Relaxed structures from a DFT study of these cases:
- Mo(CO)6 adsorbed on a full inhibitor layer of 1,2,4-triazole (bound by triazole + OH* → C2H2N3* + H2O; 3.4 per nm²) on amorphous SiO2 with 4.1 OH per nm²
- the reaction [C2H2N3]* + Mo(CO)6 → [C2H2N3]Mo(CO)5* + CO at a full inhibitor layer of 1,2,4-triazole (bound by triazole + OH* → C2H2N3* + H2O; 3.4 per nm²) on amorphous SiO2 with 4.1 OH per nm²
- the reaction Mo(CO)6 → Mo(CO)5* + CO at a full inhibitor layer of 1,2,4-triazole (bound by triazole + OH* → C2H2N3* + H2O; 3.4 per nm²) on amorphous SiO2 with 4.1 OH per nm²
- Mo(CO)6 adsorbed on a full inhibitor layer of 1,2,4-triazole (bound by triazole + OH* → C2H2N3* + H2O; 3.4 per nm²), less one molecule per cell, on amorphous SiO2 with 4.1 OH per nm²
- the reaction [C2H2N3]* + Mo(CO)6 → [C2H2N3]Mo(CO)5* + CO at a full inhibitor layer of 1,2,4-triazole (bound by triazole + OH* → C2H2N3* + H2O; 3.4 per nm²), less one molecule per cell, on amorphous SiO2 with 4.1 OH per nm²
- the reaction Mo(CO)6 → Mo(CO)5* + CO at a full inhibitor layer of 1,2,4-triazole (bound by triazole + OH* → C2H2N3* + H2O; 3.4 per nm²), less one molecule per cell, on amorphous SiO2 with 4.1 OH per nm²

They can include metastable forms and reference structures, such as a clean host or a free molecule. Learned potentials proposed many of the starting structures, and made any amorphous part.

A slab (C16H17MoN15O61Si29), relaxed in r2SCAN+rVV10 with the first 34 atoms held:
139
Lattice="12.0481 0 0 -0.1842 12.0409 0 0 0 30" pbc="T T F"
H 6.495 8.504 6
H 1.397 2.37 6.221
H 5.891 4.253 6.189
H 11.44 11.547 6.236
O 0.269 11.591 6.618
O 0.771 2.226 6.933
O 8.161 3.645 7.092
H 10.633 4.226 7.212
Si 6.606 3.958 7.436
Si 6.571 8.685 7.449
Si 0.771 0.764 7.654
O 7.192 10.182 7.744
H 2.94 4.14 7.884
Si 9.444 3.98 8.027
O 5.941 2.668 8.148
O 7.549 7.546 8.092
O 5.076 8.57 8.086
O 2.237 0.405 8.21
O 6.488 5.182 8.481
O 9.145 0.083 8.704
O 11.695 0.874 8.784
O 9.067 5.368 8.81
O 3.884 10.753 8.875
O 9.703 2.679 8.951
Si 7.654 6.183 8.968
Si 7.948 10.878 9.001
Si 3.326 0.06 9.346
Si 10.2 1.178 9.301
Si 4.285 9.267 9.312
O 8.806 9.659 9.647
O 2.968 8.441 9.835
O 6.863 11.426 10.101
O 5.329 9.28 10.562
O 2.308 11.819 10.685
Si 3.001 4.304 9.334
O 3.014 5.898 9.473
O 4.471 1.161 9.661
Si 5.352 2.519 9.657
O 4.367 3.742 9.986
O 1.789 3.624 10.172
O 7.317 6.467 10.514
Si 2.866 7.029 10.586
O 6.533 2.639 10.767
O 10.325 1.085 10.905
Si 9.232 9.476 11.196
O 1.422 6.818 11.297
O 10.728 9.995 11.423
O 11.721 3.265 11.566
O 4.15 7.039 11.588
Si 1.289 3.33 11.689
O 9.033 7.976 11.739
Si 7.123 11.476 11.715
O 9.033 3.163 11.756
Si 10.442 2.355 11.918
Si 4.999 8.395 11.932
Si 7.58 2.468 11.985
Si 7.704 7.062 11.955
Si 2.007 0.304 12.133
O 7.884 0.882 12.088
O 8.236 10.386 12.076
O 1.968 1.94 12.222
O 0.313 11.848 12.335
O 6.45 7.953 12.515
O 1.648 4.601 12.668
Si 11.427 10.615 12.742
Si 1.148 6.155 12.752
O 5.947 11.185 12.799
O 4.016 9.246 12.896
O 8.118 5.894 12.971
O 2.753 11.611 13.239
O 11.659 6.222 13.31
O 0.257 9.382 13.3
O 10.718 1.794 13.405
O 7.043 2.876 13.458
O 10.285 11.227 13.741
O 1.898 7.195 13.769
Si 3.362 10.286 13.96
H 8.161 9.036 14.185
Si 10.174 0.644 14.385
Si 1.125 8.527 14.36
Si 5.894 11.391 14.428
Si 8.561 5.57 14.489
O 9.135 4.075 14.608
O 6.111 0.905 14.784
O 8.696 1.103 14.817
Si 7.324 1.977 14.796
N 5.901 5.778 14.871
Si 11.303 6.567 14.881
O 2.277 9.512 14.889
H 10.051 3.927 14.964
O 9.713 6.597 15.027
O 4.521 10.766 14.958
C 8.075 9.573 15.113
N 7.195 10.589 15.284
N 7.146 5.963 15.436
O 0.024 7.902 15.39
N 11.759 3.991 15.455
H 4.045 6.465 15.537
H 0.86 2.251 15.733
C 5.112 6.425 15.703
N -0.001 5.283 15.821
N 11.066 0.585 15.887
C 0.756 3.312 15.892
N 0.04 11.968 15.951
N 8.785 9.373 16.2
N 7.125 2.832 16.295
H 5.021 3.269 16.38
N 1.696 4.058 16.52
C 1.2 5.273 16.455
C 6.991 6.713 16.563
N 7.334 11.062 16.572
N 5.731 7.023 16.755
C 5.986 3.318 16.863
H 1.65 6.167 16.858
C 10.806 1.155 17.076
C 8.289 10.303 17.062
C 0.616 0.145 17.186
N 8.162 3.038 17.175
H 7.827 7.013 17.176
H 9.919 1.751 17.27
H 1.364 11.809 17.579
N 11.795 0.903 17.917
N 6.231 3.833 18.043
H 8.637 10.421 18.077
C 4.969 0.437 18.209
C 7.567 3.632 18.19
O 11.098 4.652 18.765
O 5.765 0.535 18.999
H 8.117 3.924 19.072
C 11.426 3.634 19.193
O 3.004 2.581 19.524
C 1.901 2.306 19.654
Mo 11.976 1.848 19.982
C 10.015 1.423 20.349
O 8.91 1.205 20.563
C 0.483 0.054 20.815
O 0.601 11.111 21.312
C 0.066 2.701 21.764
O 0.145 3.199 22.797

A slab (C15H17MoN15O60Si29), relaxed in r2SCAN+rVV10 with the first 34 atoms held:
137
Lattice="12.0481 0 0 -0.1842 12.0409 0 0 0 30" pbc="T T F"
H 6.495 8.504 6
H 1.397 2.37 6.221
H 5.891 4.253 6.189
H 11.44 11.547 6.236
O 0.269 11.591 6.618
O 0.771 2.226 6.933
O 8.161 3.645 7.092
H 10.633 4.226 7.212
Si 6.606 3.958 7.436
Si 6.571 8.685 7.449
Si 0.771 0.764 7.654
O 7.192 10.182 7.744
H 2.94 4.14 7.884
Si 9.444 3.98 8.027
O 5.941 2.668 8.148
O 7.549 7.546 8.092
O 5.076 8.57 8.086
O 2.237 0.405 8.21
O 6.488 5.182 8.481
O 9.145 0.083 8.704
O 11.695 0.874 8.784
O 9.067 5.368 8.81
O 3.884 10.753 8.875
O 9.703 2.679 8.951
Si 7.654 6.183 8.968
Si 7.948 10.878 9.001
Si 3.326 0.06 9.346
Si 10.2 1.178 9.301
Si 4.285 9.267 9.312
O 8.806 9.659 9.647
O 2.968 8.441 9.835
O 6.863 11.426 10.101
O 5.329 9.28 10.562
O 2.308 11.819 10.685
Si 3.002 4.304 9.334
O 3.014 5.898 9.474
O 4.471 1.161 9.661
Si 5.353 2.518 9.657
O 4.368 3.742 9.985
O 1.79 3.624 10.172
O 7.315 6.468 10.513
Si 2.866 7.029 10.587
O 6.534 2.639 10.767
O 10.328 1.086 10.905
Si 9.232 9.476 11.196
O 1.422 6.817 11.299
O 10.728 9.993 11.42
O 11.722 3.268 11.566
O 4.148 7.041 11.59
Si 1.289 3.331 11.689
O 9.033 7.975 11.737
Si 7.124 11.477 11.716
O 9.035 3.163 11.752
Si 10.443 2.356 11.917
Si 5 8.396 11.933
Si 7.582 2.468 11.983
Si 7.705 7.062 11.953
Si 2.006 0.304 12.132
O 7.889 0.882 12.083
O 8.233 10.384 12.076
O 1.967 1.94 12.221
O 0.314 11.845 12.335
O 6.45 7.951 12.516
O 1.651 4.6 12.668
Si 11.427 10.611 12.74
Si 1.15 6.153 12.754
O 5.95 11.196 12.806
O 4.024 9.249 12.901
O 8.122 5.894 12.968
O 2.752 11.612 13.238
O 11.662 6.216 13.316
O 0.257 9.379 13.299
O 10.724 1.792 13.403
O 7.047 2.874 13.457
O 10.283 11.223 13.735
O 1.9 7.195 13.77
Si 3.363 10.288 13.961
H 8.135 9.035 14.191
Si 10.175 0.64 14.378
Si 1.126 8.525 14.36
Si 5.893 11.403 14.435
Si 8.568 5.562 14.482
O 9.152 4.069 14.578
O 6.111 0.917 14.797
O 8.697 1.1 14.807
Si 7.331 1.982 14.799
N 5.907 5.719 14.866
Si 11.305 6.562 14.886
O 2.277 9.512 14.888
H 10.053 3.92 14.969
O 9.714 6.59 15.032
O 4.517 10.781 14.961
C 8.061 9.575 15.119
N 7.191 10.599 15.294
N 7.148 5.937 15.429
O 0.026 7.9 15.391
N 11.759 3.986 15.482
H 4.036 6.369 15.524
C 5.103 6.355 15.691
H 0.853 2.246 15.789
N 0.001 5.282 15.831
N 11.063 0.572 15.883
C 0.752 3.31 15.931
N 0.022 11.93 15.954
N 8.777 9.37 16.202
N 7.159 2.833 16.303
H 5.044 3.175 16.484
N 1.693 4.062 16.55
C 1.201 5.277 16.468
C 6.975 6.694 16.549
N 7.342 11.074 16.581
N 5.708 6.977 16.738
C 6.026 3.269 16.923
H 1.652 6.175 16.86
C 10.798 1.132 17.076
N 8.224 3.091 17.136
C 8.293 10.307 17.065
C 0.585 0.084 17.196
H 7.803 7.018 17.159
H 9.923 1.746 17.265
H 1.316 11.718 17.599
N 11.772 0.85 17.926
N 6.3 3.8 18.089
H 8.65 10.423 18.077
C 7.649 3.661 18.175
O 11.172 4.62 18.803
H 8.225 3.983 19.03
C 11.47 3.589 19.222
O 3.022 2.355 19.444
C 1.912 2.15 19.63
Mo 11.973 1.782 19.994
C 10 1.409 20.347
O 8.886 1.212 20.539
C 0.226 12.015 20.837
O 0.496 11.023 21.34
C 0.096 2.63 21.777
O 0.188 3.125 22.811

A slab (C14H16MoN12O62Si29), relaxed in r2SCAN+rVV10 with the first 34 atoms held:
134
Lattice="12.0481 0 0 -0.1842 12.0409 0 0 0 30" pbc="T T F"
H 6.495 8.504 6
H 1.397 2.37 6.221
H 5.891 4.253 6.189
H 11.44 11.547 6.236
O 0.269 11.591 6.618
O 0.771 2.226 6.933
O 8.161 3.645 7.092
H 10.633 4.226 7.212
Si 6.606 3.958 7.436
Si 6.571 8.685 7.449
Si 0.771 0.764 7.654
O 7.192 10.182 7.744
H 2.94 4.14 7.884
Si 9.444 3.98 8.027
O 5.941 2.668 8.148
O 7.549 7.546 8.092
O 5.076 8.57 8.086
O 2.237 0.405 8.21
O 6.488 5.182 8.481
O 9.145 0.083 8.704
O 11.695 0.874 8.784
O 9.067 5.368 8.81
O 3.884 10.753 8.875
O 9.703 2.679 8.951
Si 7.654 6.183 8.968
Si 7.948 10.878 9.001
Si 3.326 0.06 9.346
Si 10.2 1.178 9.301
Si 4.285 9.267 9.312
O 8.806 9.659 9.647
O 2.968 8.441 9.835
O 6.863 11.426 10.101
O 5.329 9.28 10.562
O 2.308 11.819 10.685
Si 3.016 4.299 9.329
O 3.043 5.896 9.457
O 4.475 1.158 9.659
Si 5.361 2.511 9.659
O 4.376 3.735 9.993
O 1.794 3.623 10.152
O 7.313 6.45 10.521
Si 2.861 7.021 10.568
O 6.544 2.616 10.771
O 10.334 1.101 10.904
Si 9.19 9.453 11.211
O 1.412 6.787 11.26
O 10.683 9.978 11.436
O 11.728 3.285 11.557
O 4.126 7.042 11.594
Si 1.296 3.328 11.669
O 9.01 7.946 11.744
Si 7.116 11.483 11.714
O 9.04 3.161 11.788
Si 10.46 2.36 11.932
Si 4.987 8.393 11.922
Si 7.595 2.448 11.989
Si 7.683 7.035 11.977
Si 1.975 0.307 12.115
O 7.933 0.868 12.084
O 8.168 10.34 12.093
O 1.964 1.938 12.203
O 0.28 11.852 12.266
O 6.418 7.93 12.52
O 1.701 4.586 12.646
Si 1.175 6.129 12.724
Si 11.408 10.627 12.722
O 5.896 11.3 12.779
O 4.039 9.262 12.909
O 8.014 5.88 13.031
O 2.703 11.606 13.227
O 11.697 6.136 13.296
O 0.281 9.415 13.27
O 10.783 1.797 13.407
O 7.009 2.828 13.458
O 1.908 7.203 13.715
O 10.287 11.244 13.732
Si 3.334 10.301 13.941
Si 1.129 8.523 14.312
Si 10.233 0.663 14.412
Si 5.881 11.402 14.415
O 9.146 4.098 14.584
Si 8.515 5.589 14.556
O 8.772 1.182 14.833
Si 7.389 2.002 14.816
Si 11.295 6.538 14.833
O 6.245 0.851 14.927
O 9.717 6.654 14.935
O 2.283 9.492 14.882
O 4.478 10.833 14.937
H 5.842 8.501 15.048
N 7.018 10.288 15.176
H 9.834 3.946 15.284
O 0.023 7.886 15.321
C 6.715 8.999 15.437
O 7.334 5.825 15.615
O 4.317 6.553 15.728
N 0.396 0.121 15.799
N 8.185 10.592 15.834
N 11.147 0.565 15.89
N 11.945 5.342 15.944
H 7.421 6.699 16.07
N 11.364 4.127 16.199
N 7.615 8.45 16.221
N 7.159 2.896 16.291
H 5.086 3.439 16.305
C 8.499 9.465 16.431
C 1.039 5.413 16.673
H 1.682 6.277 16.652
C 6.037 3.445 16.818
C 4.355 6.928 16.81
H 9.386 9.368 17.039
C 0.143 3.57 17.063
C 0.525 11.927 17.058
C 10.772 0.537 17.192
N 8.188 3.074 17.184
H 1.504 11.571 17.34
N 1.225 4.324 17.381
H 9.789 0.847 17.514
H 12.006 2.6 17.495
O 5.412 10.51 17.914
N 11.763 0.126 17.955
N 6.276 3.974 17.995
C 7.602 3.72 18.17
C 5.011 9.471 18.18
O 1.349 8.629 18.267
C 2.414 8.254 18.455
Mo 4.341 7.623 18.733
C 6.308 7.057 18.988
H 8.149 4.018 19.05
O 7.406 6.789 19.14
C 3.752 5.754 19.427
O 3.457 4.75 19.869
C 4.26 8.29 20.679
O 4.205 8.661 21.755

A slab (C14H16MoN12O62Si29), relaxed in r2SCAN+rVV10 with the first 34 atoms held:
134
Lattice="12.0481 0 0 -0.1842 12.0409 0 0 0 30" pbc="T T F"
H 6.495 8.504 6
H 1.397 2.37 6.221
H 5.891 4.253 6.189
H 11.44 11.547 6.236
O 0.269 11.591 6.618
O 0.771 2.226 6.933
O 8.161 3.645 7.092
H 10.633 4.226 7.212
Si 6.606 3.958 7.436
Si 6.571 8.685 7.449
Si 0.771 0.764 7.654
O 7.192 10.182 7.744
H 2.94 4.14 7.884
Si 9.444 3.98 8.027
O 5.941 2.668 8.148
O 7.549 7.546 8.092
O 5.076 8.57 8.086
O 2.237 0.405 8.21
O 6.488 5.182 8.481
O 9.145 0.083 8.704
O 11.695 0.874 8.784
O 9.067 5.368 8.81
O 3.884 10.753 8.875
O 9.703 2.679 8.951
Si 7.654 6.183 8.968
Si 7.948 10.878 9.001
Si 3.326 0.06 9.346
Si 10.2 1.178 9.301
Si 4.285 9.267 9.312
O 8.806 9.659 9.647
O 2.968 8.441 9.835
O 6.863 11.426 10.101
O 5.329 9.28 10.562
O 2.308 11.819 10.685
Si 3.014 4.297 9.331
O 3.054 5.895 9.45
O 4.475 1.156 9.658
Si 5.36 2.509 9.659
O 4.373 3.73 9.994
O 1.791 3.63 10.162
O 7.321 6.446 10.524
Si 2.869 7.019 10.561
O 6.543 2.612 10.77
O 10.331 1.091 10.903
O 1.416 6.787 11.241
Si 9.194 9.456 11.211
O 10.686 9.984 11.436
O 11.722 3.271 11.567
O 4.13 7.039 11.59
Si 1.289 3.33 11.677
O 9.016 7.95 11.743
Si 7.114 11.481 11.713
O 9.037 3.154 11.782
Si 10.452 2.346 11.935
Si 4.99 8.389 11.921
Si 7.59 2.446 11.99
Si 7.692 7.037 11.979
Si 1.976 0.306 12.117
O 7.929 0.866 12.091
O 8.167 10.339 12.092
O 1.962 1.939 12.21
O 0.283 11.85 12.286
O 6.421 7.927 12.517
O 1.678 4.596 12.651
Si 1.164 6.144 12.706
Si 11.404 10.623 12.732
O 5.891 11.298 12.774
O 4.04 9.258 12.907
O 8.039 5.894 13.043
O 2.707 11.606 13.229
O 11.676 6.191 13.251
O 0.269 9.408 13.283
O 10.758 1.773 13.409
O 7.001 2.83 13.456
O 1.9 7.21 13.703
O 10.271 11.229 13.732
Si 3.337 10.297 13.94
Si 1.127 8.524 14.321
Si 10.208 0.64 14.42
Si 5.882 11.403 14.411
O 9.141 4.056 14.554
Si 8.54 5.559 14.559
O 8.76 1.189 14.849
Si 7.378 2.008 14.819
Si 11.326 6.529 14.817
O 6.237 0.853 14.921
O 2.287 9.489 14.883
O 4.483 10.826 14.936
H 10.01 3.882 14.985
O 9.752 6.593 14.979
H 5.849 8.507 15.023
N 7.028 10.29 15.16
O 0.033 7.873 15.341
C 6.727 8.997 15.407
N 11.774 3.947 15.525
O 7.356 5.786 15.616
O 4.361 6.601 15.573
N 0.038 5.263 15.772
N 8.206 10.584 15.8
N 11.133 0.545 15.892
H 0.859 2.222 15.93
N 0.104 11.917 15.855
C 0.777 3.295 15.985
H 7.434 6.671 16.049
N 7.64 8.436 16.168
N 7.13 2.906 16.288
H 5.048 3.434 16.281
C 1.263 5.29 16.356
C 8.529 9.448 16.377
N 1.751 4.081 16.509
H 1.739 6.212 16.646
C 4.361 6.955 16.662
C 5.995 3.443 16.803
H 9.427 9.342 16.965
C 0.486 11.949 17.118
C 10.887 0.921 17.171
N 8.144 3.085 17.197
H 9.999 1.476 17.444
H 1.415 11.501 17.436
O 5.414 10.496 17.904
N 11.863 0.537 17.967
N 6.216 3.965 17.987
C 4.998 9.454 18.13
C 7.54 3.718 18.179
O 1.327 8.677 18.15
C 2.385 8.272 18.319
Mo 4.29 7.595 18.606
C 6.248 7.012 18.912
H 8.073 4.012 19.07
O 7.342 6.755 19.101
C 3.627 5.716 19.187
O 3.253 4.705 19.545
C 4.168 8.185 20.573
O 4.09 8.506 21.664

A slab (C14H16MoN12O62Si29), relaxed in r2SCAN+rVV10 with the first 34 atoms held:
134
Lattice="12.0481 0 0 -0.1842 12.0409 0 0 0 30" pbc="T T F"
H 6.495 8.504 6
H 1.397 2.37 6.221
H 5.891 4.253 6.189
H 11.44 11.547 6.236
O 0.269 11.591 6.618
O 0.771 2.226 6.933
O 8.161 3.645 7.092
H 10.633 4.226 7.212
Si 6.606 3.958 7.436
Si 6.571 8.685 7.449
Si 0.771 0.764 7.654
O 7.192 10.182 7.744
H 2.94 4.14 7.884
Si 9.444 3.98 8.027
O 5.941 2.668 8.148
O 7.549 7.546 8.092
O 5.076 8.57 8.086
O 2.237 0.405 8.21
O 6.488 5.182 8.481
O 9.145 0.083 8.704
O 11.695 0.874 8.784
O 9.067 5.368 8.81
O 3.884 10.753 8.875
O 9.703 2.679 8.951
Si 7.654 6.183 8.968
Si 7.948 10.878 9.001
Si 3.326 0.06 9.346
Si 10.2 1.178 9.301
Si 4.285 9.267 9.312
O 8.806 9.659 9.647
O 2.968 8.441 9.835
O 6.863 11.426 10.101
O 5.329 9.28 10.562
O 2.308 11.819 10.685
Si 3.015 4.3 9.33
O 3.044 5.896 9.458
O 4.475 1.157 9.659
Si 5.361 2.511 9.659
O 4.376 3.735 9.993
O 1.793 3.625 10.154
O 7.313 6.451 10.521
Si 2.862 7.022 10.569
O 6.544 2.616 10.772
O 10.333 1.099 10.904
Si 9.191 9.453 11.211
O 1.413 6.788 11.261
O 10.685 9.978 11.431
O 11.727 3.281 11.56
O 4.127 7.043 11.595
Si 1.295 3.329 11.671
O 9.011 7.947 11.745
Si 7.116 11.482 11.714
O 9.041 3.159 11.788
Si 10.46 2.356 11.934
Si 4.987 8.394 11.923
Si 7.594 2.448 11.989
Si 7.683 7.036 11.978
Si 1.975 0.309 12.114
O 7.931 0.867 12.086
O 8.169 10.34 12.093
O 1.966 1.94 12.204
O 0.28 11.855 12.265
O 6.418 7.931 12.521
O 1.697 4.587 12.648
Si 1.173 6.131 12.725
Si 11.41 10.626 12.717
O 5.895 11.298 12.777
O 4.037 9.263 12.908
O 8.017 5.88 13.032
O 2.702 11.608 13.228
O 11.692 6.143 13.293
O 0.287 9.415 13.261
O 10.78 1.791 13.409
O 7.009 2.829 13.459
O 1.905 7.203 13.718
O 10.285 11.239 13.724
Si 3.332 10.302 13.941
Si 1.128 8.526 14.31
Si 10.229 0.654 14.411
Si 5.88 11.399 14.413
O 9.157 4.096 14.576
Si 8.52 5.585 14.555
O 8.772 1.183 14.835
Si 7.389 1.999 14.815
Si 11.296 6.544 14.831
O 6.246 0.848 14.925
O 9.717 6.653 14.939
O 2.282 9.493 14.882
O 4.476 10.833 14.937
H 5.808 8.509 15.091
H 9.868 3.936 15.247
N 7.012 10.28 15.174
O 0.016 7.896 15.319
C 6.698 8.997 15.452
O 7.338 5.813 15.614
N 0.359 0.022 15.82
O 4.308 6.538 15.761
N 8.2 10.573 15.796
N 11.136 0.541 15.893
N 11.965 5.351 15.932
N 11.448 4.095 16.12
H 7.419 6.688 16.067
N 7.611 8.442 16.215
N 7.159 2.895 16.289
H 5.09 3.451 16.3
C 8.514 9.446 16.394
C 1.055 5.443 16.663
H 1.651 6.341 16.688
C 6.039 3.449 16.815
C 4.356 6.911 16.843
C 0.261 3.537 16.953
H 9.417 9.342 16.977
C 0.473 11.854 17.087
C 10.76 0.582 17.194
N 8.187 3.064 17.186
H 0.131 2.537 17.33
N 1.301 4.33 17.311
H 1.429 11.451 17.383
H 9.798 0.963 17.502
O 5.411 10.493 17.938
N 11.726 0.141 17.974
N 6.279 3.97 17.995
C 7.602 3.708 18.173
C 5.024 9.451 18.212
O 1.366 8.598 18.356
C 2.435 8.223 18.524
Mo 4.366 7.6 18.77
C 6.338 7.035 18.995
H 8.149 3.999 19.056
O 7.439 6.773 19.133
C 3.782 5.726 19.458
O 3.482 4.721 19.892
C 4.314 8.258 20.719
O 4.281 8.621 21.799

A slab (C14H16MoN12O62Si29), relaxed in r2SCAN+rVV10 with the first 34 atoms held:
134
Lattice="12.0481 0 0 -0.1842 12.0409 0 0 0 30" pbc="T T F"
H 6.495 8.504 6
H 1.397 2.37 6.221
H 5.891 4.253 6.189
H 11.44 11.547 6.235
O 0.269 11.591 6.618
O 0.771 2.226 6.933
O 8.161 3.645 7.092
H 10.633 4.226 7.212
Si 6.606 3.958 7.436
Si 6.571 8.685 7.449
Si 0.771 0.764 7.654
O 7.192 10.182 7.744
H 2.94 4.14 7.884
Si 9.444 3.98 8.027
O 5.941 2.668 8.148
O 7.549 7.546 8.092
O 5.076 8.57 8.086
O 2.237 0.405 8.21
O 6.488 5.182 8.481
O 9.145 0.083 8.704
O 11.695 0.874 8.784
O 9.067 5.368 8.81
O 3.884 10.753 8.875
O 9.703 2.679 8.951
Si 7.654 6.183 8.968
Si 7.948 10.878 9.001
Si 3.326 0.06 9.346
Si 10.2 1.178 9.301
Si 4.285 9.267 9.312
O 8.806 9.659 9.647
O 2.968 8.441 9.835
O 6.863 11.426 10.101
O 5.329 9.28 10.562
O 2.308 11.819 10.685
Si 3.008 4.298 9.332
O 3.041 5.895 9.465
O 4.476 1.156 9.661
Si 5.358 2.512 9.656
O 4.368 3.731 9.994
O 1.784 3.624 10.155
O 7.322 6.462 10.519
Si 2.86 7.023 10.573
O 6.554 2.627 10.749
O 10.336 1.091 10.907
Si 9.198 9.47 11.212
O 1.412 6.791 11.267
O 10.683 10.026 11.424
O 11.735 3.258 11.587
O 4.128 7.046 11.6
Si 1.301 3.325 11.677
O 9.027 7.962 11.746
Si 7.108 11.483 11.712
O 9.047 3.148 11.791
Si 5.001 8.39 11.921
Si 10.461 2.337 11.955
Si 7.59 2.458 11.977
Si 7.702 7.045 11.974
Si 2.009 0.315 12.125
O 7.906 0.873 12.082
O 8.168 10.349 12.096
O 1.995 1.944 12.205
O 0.324 11.851 12.325
O 6.432 7.935 12.516
O 1.705 4.589 12.645
Si 1.169 6.126 12.729
Si 11.413 10.634 12.729
O 5.883 11.284 12.775
O 4.059 9.268 12.907
O 8.028 5.884 13.019
O 0.26 9.388 13.242
O 2.776 11.639 13.234
O 11.695 6.132 13.305
O 10.765 1.766 13.431
O 6.972 2.858 13.425
O 1.902 7.204 13.72
O 10.305 11.24 13.749
Si 3.35 10.298 13.93
Si 1.11 8.523 14.302
Si 10.182 0.642 14.44
Si 5.903 11.401 14.405
Si 8.522 5.579 14.545
O 9.142 4.084 14.55
O 4.264 5.225 14.678
O 8.708 1.198 14.78
Si 7.339 2.034 14.787
Si 11.301 6.534 14.847
O 2.264 9.514 14.832
O 6.191 0.871 14.879
C 4.528 6.303 14.866
O 9.72 6.635 14.94
O 4.511 10.777 14.978
N 7.053 10.301 15.146
H 9.89 3.914 15.175
H 5.851 8.511 15.151
O 0.009 7.899 15.321
C 6.762 9.01 15.445
O 7.318 5.817 15.582
N 8.279 10.595 15.685
N -0.082 5.352 15.95
N 10.946 0.551 15.996
N 11.542 4.046 15.978
H 7.426 6.668 16.066
N 7.73 8.462 16.14
N -0.107 11.9 16.159
N 7.092 2.917 16.259
C 8.638 9.47 16.26
H 4.963 3.171 16.386
O 2.913 1.542 16.752
C 0.335 3.479 16.824
C 0.986 5.462 16.785
H 9.578 9.371 16.781
C 5.928 3.299 16.851
C 3.437 0.561 17.019
H 1.492 6.4 16.956
H 0.276 2.436 17.084
N 8.125 3.211 17.114
C 10.431 0.823 17.226
N 1.271 4.311 17.343
H 9.512 1.373 17.361
Mo 4.269 10.888 17.526
C -0.001 11.832 17.473
C 2.663 9.639 17.578
O 1.826 8.869 17.74
C 6 11.937 17.807
N 6.151 3.826 18.03
H 0.84 11.358 17.952
O 7.154 0.426 18.109
C 7.503 3.746 18.144
N 11.219 0.367 18.172
C 5.288 9.232 18.15
O 5.803 8.323 18.616
H 8.045 4.079 19.016
C 3.921 11.241 19.406
O 3.705 11.456 20.514

A slab (C13H16MoN12O61Si29), relaxed in r2SCAN+rVV10 with the first 34 atoms held:
132
Lattice="12.0481 0 0 -0.1842 12.0409 0 0 0 30" pbc="T T F"
H 6.495 8.504 6
H 1.397 2.37 6.221
H 5.891 4.253 6.189
H 11.44 11.547 6.235
O 0.269 11.591 6.618
O 0.771 2.226 6.933
O 8.161 3.645 7.092
H 10.633 4.226 7.212
Si 6.606 3.958 7.436
Si 6.571 8.685 7.449
Si 0.771 0.764 7.654
O 7.192 10.182 7.744
H 2.94 4.14 7.884
Si 9.444 3.98 8.027
O 5.941 2.668 8.148
O 7.549 7.546 8.092
O 5.076 8.57 8.086
O 2.237 0.405 8.21
O 6.488 5.182 8.481
O 9.145 0.083 8.704
O 11.695 0.874 8.784
O 9.067 5.368 8.81
O 3.884 10.753 8.875
O 9.703 2.679 8.951
Si 7.654 6.183 8.968
Si 7.948 10.878 9.001
Si 3.326 0.06 9.346
Si 10.2 1.178 9.301
Si 4.285 9.267 9.312
O 8.806 9.659 9.647
O 2.968 8.441 9.835
O 6.863 11.426 10.101
O 5.329 9.28 10.562
O 2.308 11.819 10.685
Si 3.007 4.298 9.332
O 3.032 5.894 9.469
O 4.475 1.157 9.662
Si 5.358 2.514 9.656
O 4.369 3.733 9.992
O 1.786 3.617 10.154
O 7.317 6.466 10.516
Si 2.858 7.024 10.578
O 6.556 2.63 10.746
O 10.34 1.093 10.907
Si 9.198 9.47 11.212
O 1.416 6.792 11.283
O 10.684 10.022 11.429
O 11.739 3.261 11.59
O 4.13 7.047 11.598
Si 1.306 3.323 11.678
O 9.026 7.961 11.743
Si 7.11 11.484 11.712
O 9.051 3.148 11.792
Si 5.004 8.389 11.921
Si 10.465 2.338 11.956
Si 7.593 2.459 11.973
Si 7.702 7.044 11.971
Si 2.008 0.312 12.125
O 7.907 0.874 12.078
O 8.169 10.35 12.096
O 1.995 1.94 12.207
O 0.325 11.844 12.327
O 6.434 7.934 12.519
O 1.721 4.583 12.646
Si 1.183 6.12 12.745
Si 11.415 10.628 12.735
O 5.886 11.285 12.778
O 4.071 9.262 12.921
O 8.037 5.874 13.002
O 0.262 9.382 13.25
O 2.777 11.634 13.229
O 11.712 6.11 13.33
O 10.772 1.767 13.431
O 6.974 2.859 13.421
O 1.916 7.198 13.735
O 10.308 11.239 13.757
Si 3.35 10.298 13.933
Si 1.115 8.514 14.308
Si 10.187 0.646 14.441
Si 5.902 11.407 14.409
Si 8.51 5.584 14.536
O 9.131 4.088 14.56
O 8.71 1.199 14.777
Si 7.345 2.042 14.785
O 2.267 9.512 14.835
O 6.196 0.877 14.878
Si 11.294 6.527 14.861
O 9.711 6.641 14.929
O 4.506 10.79 14.981
H 9.85 3.927 15.226
H 5.839 8.517 15.169
N 7.042 10.301 15.159
O 0.012 7.891 15.326
O 7.29 5.833 15.549
C 6.749 9.012 15.468
N 8.265 10.598 15.703
N 10.944 0.557 16.001
N 11.915 5.359 16.004
N 11.424 4.08 16.107
H 7.405 6.66 16.066
N 7.711 8.468 16.171
N -0.074 11.97 16.153
N 7.089 2.931 16.251
H 4.961 3.197 16.344
C 8.62 9.476 16.288
O 2.902 1.611 16.664
C 5.921 3.329 16.821
H 9.556 9.381 16.816
C 0.889 5.485 16.893
C 3.413 0.633 16.962
C 0.138 3.543 17.042
H 1.429 6.409 17.025
N 8.113 3.236 17.114
C 10.398 0.749 17.232
H 9.447 1.238 17.376
H 0.006 2.53 17.382
Mo 4.241 10.97 17.519
C 0.023 11.859 17.464
N 1.084 4.368 17.552
C 2.649 9.703 17.584
O 1.824 8.924 17.759
C 5.971 12.015 17.808
H 0.887 11.423 17.937
N 6.13 3.876 17.993
O 7.127 0.489 18.127
C 7.48 3.794 18.124
N 11.202 0.304 18.171
C 5.28 9.345 18.193
O 5.819 8.466 18.686
H 8.01 4.154 18.992
C 3.872 11.367 19.386
O 3.651 11.606 20.488
